Relaxed structures: GaAs0.6875Sb0.3125/AlAs0.6875Sb0.3125 on AlAs(001)

Each layer is strained to the substrate's lattice, and an alloy is one quasirandom cell.

Bulk AlAs0.6875Sb0.3125, strained in its (001) plane (16 Al, 11 As and 5 Sb atoms), relaxed in r2SCAN+rVV10:
32
Lattice="8.0115 0 0 0 8.0115 0 0 0 11.9335" pbc="T T T"
Al 0.119 0.098 0.755
Al 0.004 3.915 0.837
Al 4.012 3.999 0.94
Al 3.87 8.007 0.864
As 1.964 0.013 2.341
Sb 6.029 0.007 2.302
As 1.982 3.992 2.324
As 6.037 3.987 2.332
Al 1.985 6.015 3.744
Al 1.998 1.996 3.759
Al 6.024 5.917 3.844
Al 6.009 2.084 3.86
As 0.032 1.996 5.22
As 3.97 1.997 5.215
As 0.033 6.014 5.225
As 3.972 6.014 5.22
Al 0.099 4.003 6.6
Al 3.898 3.99 6.616
Al 0.009 0.003 6.665
Al 3.998 0.018 6.68
As 1.991 0.022 8.119
As 6.024 0.039 8.106
As 1.986 3.977 8.113
Sb 6.016 3.987 8.134
Al 1.998 5.991 9.482
Al 1.922 2.015 9.587
Al 6.006 6.13 9.598
Al 6.116 1.903 9.705
As 0.052 2.017 11.187
Sb 3.98 2.01 11.19
Sb 0.036 6 11.184
Sb 3.963 5.992 11.187

A superlattice of the two layers (24 Al, 36 As, 24 Ga and 12 Sb atoms), relaxed in r2SCAN:
96
Lattice="8.0115 0 0 0 8.0115 0 0 0 35.6252" pbc="T T T"
Ga 0.073 8.006 0.681
Ga 3.923 7.998 0.657
Ga 0.021 4.008 0.837
Ga 3.982 4.017 0.813
As 2.007 8.002 2.169
Sb 5.996 8 2.211
As 2.01 4.013 2.273
As 6 4.012 2.25
Ga 2.007 1.969 3.639
Ga 6.003 2.077 3.743
Ga 2.013 6.04 3.665
Ga 5.998 5.93 3.768
As 0.031 1.993 5.109
As 3.972 1.993 5.121
As 0.032 6.018 5.125
As 3.974 6.016 5.17
Ga 0.094 4.001 6.507
Ga 3.907 3.979 6.546
Ga 0.006 0.004 6.577
Ga 4.002 0.026 6.611
As 1.986 0.02 8.042
As 6.029 0.036 8.039
As 1.981 3.977 8.029
Sb 6.024 3.989 8.055
Ga 2.001 5.989 9.412
Ga 1.935 2.014 9.515
Ga 6.008 6.123 9.523
Ga 6.11 1.91 9.624
As 0.05 2.001 11.102
Sb 3.987 1.993 11.117
Sb 0.035 6.017 11.093
Sb 3.969 6.01 11.102
Ga 0.119 0.092 12.624
Ga 8.002 3.924 12.654
Ga 3.872 8.006 12.73
Ga 4.025 4.002 12.753
As 1.983 3.986 14.112
As 1.967 0.019 14.221
Sb 6.028 0.01 14.158
As 6.036 3.979 14.171
Ga 1.999 2.052 15.616
Ga 1.974 5.959 15.578
Ga 6.008 2.078 15.713
Ga 6.036 5.917 15.674
As 3.973 5.957 17.038
As 0.031 2.052 17.101
As 3.971 2.051 17.09
As 0.033 5.956 17.091
Al 0.09 8.007 18.439
Al 3.912 7.997 18.414
Al 0.021 4.008 18.594
Al 3.983 4.018 18.567
As 2.011 8.002 19.949
As 2.011 4.015 20.036
As 5.999 4.015 20.008
Sb 5.998 8.001 19.976
Al 2.007 1.974 21.412
Al 2.014 6.037 21.439
Al 6.001 2.09 21.521
Al 5.996 5.921 21.549
As 0.034 1.991 22.886
As 3.968 1.991 22.901
As 0.035 6.022 22.905
As 3.969 6.021 22.953
Al 0.1 4.001 24.288
Al 3.895 3.98 24.328
Al 0.007 0.007 24.361
Al 3.998 0.029 24.399
As 1.984 0.025 25.835
As 6.029 0.042 25.822
As 1.978 3.974 25.829
Sb 6.022 3.986 25.851
Al 1.995 5.992 27.21
Al 1.919 2.013 27.318
Al 6.006 6.136 27.326
Al 6.117 1.898 27.436
As 0.05 2.003 28.928
Sb 3.979 1.996 28.933
Sb 0.035 6.011 28.927
Sb 3.962 6.005 28.928
Al 0.129 0.099 30.466
Al 8.006 3.91 30.501
Al 4.02 3.998 30.607
Al 3.857 8.008 30.578
Sb 6.03 0.011 32.018
As 1.978 3.985 31.974
As 6.039 3.98 32.015
As 1.96 0.018 32.093
Al 1.973 5.959 33.449
Al 1.997 2.05 33.485
Al 6.033 5.903 33.543
Al 6.007 2.096 33.581
As 3.971 2.053 34.949
As 3.973 5.954 34.9
As 0.028 2.054 34.962
As 0.029 5.954 34.951
